Relaxed point defects in BaCd4Al12Se9S12 (Cmm2)

Each is one defect in a periodic cell, named by the atoms that it adds and removes. Nearby atoms may have rearranged, and its site needn't be the most stable one. Unless it was free, the lattice is the bulk crystal's, which may come from another functional.

One Cd vacancy (Al24Ba2Cd7S24Se18), relaxed in r2SCAN+rVV10:
75
Lattice="0 0 10.5672 11.3543 -7.5797 0 22.7086 0 10.5672" pbc="T T T"
S 9.57 -5.687 2.767
S 13.237 -5.722 2.767
S 5.742 -2.019 2.924
Al 15.086 -5.61 4.005
Al 3.732 -1.97 4.005
Se 11.369 -3.937 5.355
Se 7.609 -3.679 5.385
Se 15.157 -3.606 5.393
Se 3.652 0 5.363
Cd 6.217 0 6.267
Cd 8.856 0 6.264
Al 5.718 -3.811 6.894
Al 9.5 -3.809 6.891
Al 13.236 -3.754 6.867
Al 17.072 -3.769 6.894
S 13.158 -5.668 7.989
S 9.572 -5.71 8.057
S 24.661 -5.65 8.12
S 17.046 -5.638 8.117
S 20.801 -5.627 8.099
S 9.447 -1.953 8.099
S 5.691 -1.941 8.117
S 13.306 -1.93 8.12
S 17.05 -1.927 8.142
Al 15.071 -5.609 9.125
Al 3.717 -1.971 9.125
Al 22.722 -5.693 9.224
Al 11.368 -1.887 9.224
Al 19.007 -1.901 9.209
Se 3.368 0 10.458
Se 18.977 -3.926 10.647
Se 7.623 -3.654 10.647
Se 11.378 -3.955 10.672
Se 26.496 -3.899 10.662
Se 15.142 -3.681 10.662
Se 22.733 -3.625 10.672
Se 11.283 0 10.676
Se 19.109 0 10.653
Ba 22.569 0 11.266
Cd 13.847 0 11.444
Cd 16.497 0 11.524
Al 28.433 -3.832 12.111
Al 17.079 -3.747 12.111
Al 9.495 -3.752 12.199
Al 13.257 -3.806 12.185
Al 20.849 -3.827 12.199
Al 24.612 -3.773 12.185
Cd 5.228 0 12.179
S 20.762 -5.692 13.342
S 9.408 -1.887 13.342
S 20.925 -1.893 13.334
S 24.591 -1.858 13.335
S 24.665 -5.629 13.39
S 28.405 -5.643 13.395
S 13.31 -1.951 13.39
S 17.051 -1.937 13.395
S 17.097 -5.56 13.491
Al 22.676 -5.646 14.396
Al 11.322 -1.934 14.396
Al 30.358 -5.677 14.478
Al 19.004 -1.903 14.478
Se 11.391 0 15.845
Se 22.723 -3.643 15.922
Se 19.136 0 15.914
Se 26.512 -3.974 15.96
Se 18.963 -3.9 15.952
Ba 22.685 0 16.513
Cd 13.938 0 16.838
Cd 16.583 0 16.84
Al 24.59 -3.825 17.434
Al 20.855 -3.771 17.458
S 20.927 -1.869 18.624
S 24.513 -1.912 18.557
S 28.404 -5.652 18.71
Al 30.361 -5.679 19.776
